Relaxed crystal structures

ErBO3 (P-1), relaxed in r2SCAN+rVV10:
{"group": "P-1", "cell": {"a": 7.095, "b": 8.879, "c": 9.663, "alpha": 81.38, "beta": 85.54, "gamma": 77.15}, "sites": [["Er", "2i", 0.0661, 0.0593, 0.1571], ["Er", "2i", 0.0737, 0.5564, 0.6556], ["Er", "2i", 0.2375, 0.9404, 0.5289], ["Er", "2i", 0.2495, 0.4557, 0.0217], ["Er", "2i", 0.4013, 0.5685, 0.3379], ["Er", "2i", 0.401, 0.065, 0.8301], ["B", "2i", 0.0223, 0.215, 0.5771], ["B", "2i", 0.0327, 0.7209, 0.1156], ["B", "2i", 0.2805, 0.7171, 0.8072], ["B", "2i", 0.3328, 0.2286, 0.2933], ["B", "2i", 0.3857, 0.242, 0.5525], ["B", "2i", 0.394, 0.7462, 0.053], ["O", "2i", 0.0297, 0.1879, 0.4261], ["O", "2i", 0.0478, 0.4061, 0.8729], ["O", "2i", 0.0664, 0.9062, 0.351], ["O", "2i", 0.0667, 0.1305, 0.916], ["O", "2i", 0.0718, 0.6268, 0.4128], ["O", "2i", 0.0909, 0.6843, 0.8671], ["O", "2i", 0.2281, 0.1757, 0.629], ["O", "2i", 0.2319, 0.6818, 0.1378], ["O", "2i", 0.2539, 0.3849, 0.2626], ["O", "2i", 0.2535, 0.8844, 0.7654], ["O", "2i", 0.3339, 0.1346, 0.1933], ["O", "2i", 0.3444, 0.6296, 0.6916], ["O", "2i", 0.3467, 0.4086, 0.5362], ["O", "2i", 0.3499, 0.9118, 0.0357], ["O", "2i", 0.4203, 0.1621, 0.4191], ["O", "2i", 0.4209, 0.6588, 0.9271], ["O", "2i", 0.4336, 0.3164, 0.8684], ["O", "2i", 0.4403, 0.8204, 0.3711]]}

CaB2O4 (Pbcn), relaxed in r2SCAN+rVV10:
{"group": "Pbcn", "cell": {"a": 11.607, "b": 4.273, "c": 6.102}, "sites": [["Ca", "4c", 0, 0.2714, 0.25], ["B", "8d", 0.1924, 0.8301, 0.1272], ["O", "8d", 0.0863, 0.7284, 0.0929], ["O", "8d", 0.2076, 0.1542, 0.1493]]}

BNH (Cm), relaxed in r2SCAN+rVV10:
{"group": "Cm", "cell": {"a": 6.687, "b": 2.504, "c": 6.401, "beta": 97.88}, "sites": [["H", "2a", 0, 0, 0], ["B", "2a", 0.0679, 0, 0.1836], ["N", "2a", 0.6096, 0, 0.2909], ["B", "2a", 0.6948, 0, 0.5145], ["N", "2a", 0.2358, 0, 0.6172], ["H", "2a", 0.2985, 0, 0.7701]]}

BNH (C2/m), relaxed in r2SCAN+rVV10:
{"group": "C2/m", "cell": {"a": 6.913, "b": 2.505, "c": 12.415, "beta": 93.66}, "sites": [["H", "4i", 0.135, 0, 0.0693], ["B", "4i", 0.1924, 0, 0.1618], ["N", "4i", 0.7268, 0, 0.2178], ["B", "4i", 0.7919, 0, 0.3312], ["N", "4i", 0.3218, 0, 0.3855], ["H", "4i", 0.3645, 0, 0.4648]]}

B3N3H6 (P43212), relaxed in r2SCAN+rVV10:
{"group": "P4_32_12", "cell": {"a": 5.264, "c": 15.682}, "sites": [["B", "4a", 0.3422, 0.3422, 0], ["B", "8b", 0.1631, 0.9376, 0.0593], ["N", "4a", 0.9589, 0.9589, 0], ["N", "8b", 0.3503, 0.1341, 0.0583], ["H", "4a", 0.5029, 0.5029, 0], ["H", "4a", 0.8234, 0.8234, 0], ["H", "8b", 0.499, 0.1222, 0.0989], ["H", "8b", 0.1765, 0.7639, 0.108]]}

B3ON2H (Cm), relaxed in r2SCAN+rVV10:
{"group": "Cm", "cell": {"a": 6.71, "b": 2.453, "c": 8.757, "beta": 112.67}, "sites": [["H", "2a", 0, 0, 0], ["B", "2a", 0.1246, 0, 0.1398], ["N", "2a", 0.7012, 0, 0.227], ["B", "2a", 0.8483, 0, 0.3981], ["N", "2a", 0.4237, 0, 0.4857], ["B", "2a", 0.5756, 0, 0.6557], ["O", "2a", 0.1477, 0, 0.7331]]}

B4ON3F (Cm), relaxed in r2SCAN+rVV10:
{"group": "Cm", "cell": {"a": 6.703, "b": 2.473, "c": 10.439, "beta": 85.94}, "sites": [["F", "2a", 0, 0, 0], ["B", "2a", 0.0597, 0, 0.1178], ["N", "2a", 0.5894, 0, 0.1833], ["B", "2a", 0.6344, 0, 0.3166], ["N", "2a", 0.1564, 0, 0.3838], ["B", "2a", 0.1978, 0, 0.5178], ["N", "2a", 0.7196, 0, 0.585], ["B", "2a", 0.7701, 0, 0.7181], ["O", "2a", 0.2963, 0, 0.7767]]}

B3ON2F (Cm), relaxed in r2SCAN+rVV10:
{"group": "Cm", "cell": {"a": 6.723, "b": 2.465, "c": 8.861, "beta": 110.58}, "sites": [["F", "2a", 0, 0, 0], ["B", "2a", 0.1423, 0, 0.1474], ["N", "2a", 0.7181, 0, 0.2295], ["B", "2a", 0.8583, 0, 0.3961], ["N", "2a", 0.4288, 0, 0.4802], ["B", "2a", 0.5735, 0, 0.6465], ["O", "2a", 0.1415, 0, 0.72]]}

B3ON2H (Cm), relaxed in r2SCAN+rVV10:
{"group": "Cm", "cell": {"a": 9.749, "b": 2.454, "c": 6.267, "beta": 116.6}, "sites": [["H", "2a", 0, 0, 0], ["B", "2a", 0.1324, 0, 0.1409], ["N", "2a", 0.7131, 0, 0.2284], ["B", "2a", 0.8747, 0, 0.3935], ["N", "2a", 0.4566, 0, 0.4762], ["B", "2a", 0.6177, 0, 0.6382], ["O", "2a", 0.1927, 0, 0.7139]]}

B3ON2F (Pmmn), relaxed in r2SCAN+rVV10:
{"group": "Pmmn", "origin": 2, "cell": {"a": 5.926, "b": 2.465, "c": 9.4}, "sites": [["F", "2a", 0.25, 0.25, 0.8335], ["B", "2a", 0.25, 0.25, 0.975], ["N", "2b", 0.25, 0.75, 0.0515], ["B", "2b", 0.25, 0.75, 0.2063], ["N", "2a", 0.25, 0.25, 0.2827], ["B", "2a", 0.25, 0.25, 0.4359], ["O", "2b", 0.25, 0.75, 0.5068]]}

NaBH4 (P42/nmc), relaxed in r2SCAN+rVV10:
{"group": "P4_2/nmc", "origin": 1, "cell": {"a": 4.26, "c": 5.766}, "sites": [["Na", "2a", 0, 0, 0], ["B", "2b", 0, 0, 0.5], ["H", "8g", 0, 0.2345, 0.6213]]}
